Relaxed crystal structures

Be13C5N2 (Amm2), relaxed in r2SCAN:
{"group": "Amm2", "cell": {"a": 3.074, "b": 3.008, "c": 30.435}, "sites": [["Be", "2a", 0, 0, 0], ["Be", "2a", 0, 0, 0.0691], ["Be", "2a", 0, 0, 0.1391], ["Be", "2a", 0, 0, 0.7159], ["Be", "2a", 0, 0, 0.7875], ["Be", "2a", 0, 0, 0.8584], ["Be", "2a", 0, 0, 0.9296], ["Be", "2b", 0.5, 0, 0.2162], ["Be", "2b", 0.5, 0, 0.2873], ["Be", "2b", 0.5, 0, 0.3587], ["Be", "2b", 0.5, 0, 0.4299], ["Be", "2b", 0.5, 0, 0.5019], ["Be", "2b", 0.5, 0, 0.5754], ["C", "2a", 0, 0, 0.3243], ["C", "2a", 0, 0, 0.4666], ["C", "2b", 0.5, 0, 0.038], ["C", "2b", 0.5, 0, 0.7531], ["C", "2b", 0.5, 0, 0.8955], ["N", "2a", 0, 0, 0.1899], ["N", "2a", 0, 0, 0.6038]]}

Be13C5N2 (P4/mmm), relaxed in r2SCANh:
{"group": "P4/mmm", "cell": {"a": 3.056, "c": 15.457}, "sites": [["Be", "1a", 0, 0, 0], ["N", "2g", 0, 0, 0.0981], ["Be", "4i", 0, 0.5, 0.151], ["C", "2h", 0.5, 0.5, 0.221], ["Be", "4i", 0, 0.5, 0.2907], ["C", "2g", 0, 0, 0.3605], ["Be", "4i", 0, 0.5, 0.4302], ["C", "1d", 0.5, 0.5, 0.5]]}

Be24C9N4 (I4/m), relaxed in r2SCAN:
{"group": "I4/m", "cell": {"a": 10.853, "c": 4.297}, "sites": [["C", "2a", 0, 0, 0], ["C", "8h", 0.1501, 0.2364, 0], ["C", "8h", 0.5395, 0.3034, 0], ["N", "8h", 0.3741, 0.0842, 0], ["Be", "16i", 0.0739, 0.1205, 0.2491], ["Be", "16i", 0.2671, 0.155, 0.2491], ["Be", "16i", 0.3234, 0.9649, 0.2497]]}

Be24C9N4 (I4/mmm), relaxed in r2SCAN:
{"group": "I4/mmm", "cell": {"a": 3.066, "c": 57.642}, "sites": [["C", "2a", 0, 0, 0], ["C", "4e", 0, 0, 0.4625], ["C", "4e", 0, 0, 0.0751], ["C", "4e", 0, 0, 0.1937], ["C", "4e", 0, 0, 0.2688], ["N", "4e", 0, 0, 0.3919], ["N", "4e", 0, 0, 0.3393], ["Be", "4e", 0, 0, 0.3656], ["Be", "8g", 0, 0.5, 0.0188], ["Be", "8g", 0, 0.5, 0.0563], ["Be", "8g", 0, 0.5, 0.0939], ["Be", "8g", 0, 0.5, 0.1749], ["Be", "8g", 0, 0.5, 0.2125], ["Be", "4d", 0, 0.5, 0.25]]}

Be24C9N4 (P-3m1), relaxed in r2SCAN:
{"group": "P-3m1", "cell": {"a": 3.015, "c": 32.145}, "sites": [["C", "1a", 0, 0, 0], ["C", "2d", "1/3", "2/3", 0.078], ["C", "2d", "1/3", "2/3", 0.844], ["C", "2c", 0, 0, 0.2342], ["C", "2d", "1/3", "2/3", 0.5392], ["N", "2d", "1/3", "2/3", 0.3067], ["N", "2c", 0, 0, 0.3869], ["Be", "2d", "1/3", "2/3", 0.0195], ["Be", "2c", 0, 0, 0.0587], ["Be", "2d", "1/3", "2/3", 0.9023], ["Be", "2d", "1/3", "2/3", 0.1369], ["Be", "2c", 0, 0, 0.1759], ["Be", "2d", "1/3", "2/3", 0.7848], ["Be", "2d", "1/3", "2/3", 0.2538], ["Be", "2c", 0, 0, 0.2953], ["Be", "2d", "1/3", "2/3", 0.354], ["Be", "2d", "1/3", "2/3", 0.5981], ["Be", "2c", 0, 0, 0.442], ["Be", "2d", "1/3", "2/3", 0.4804]]}
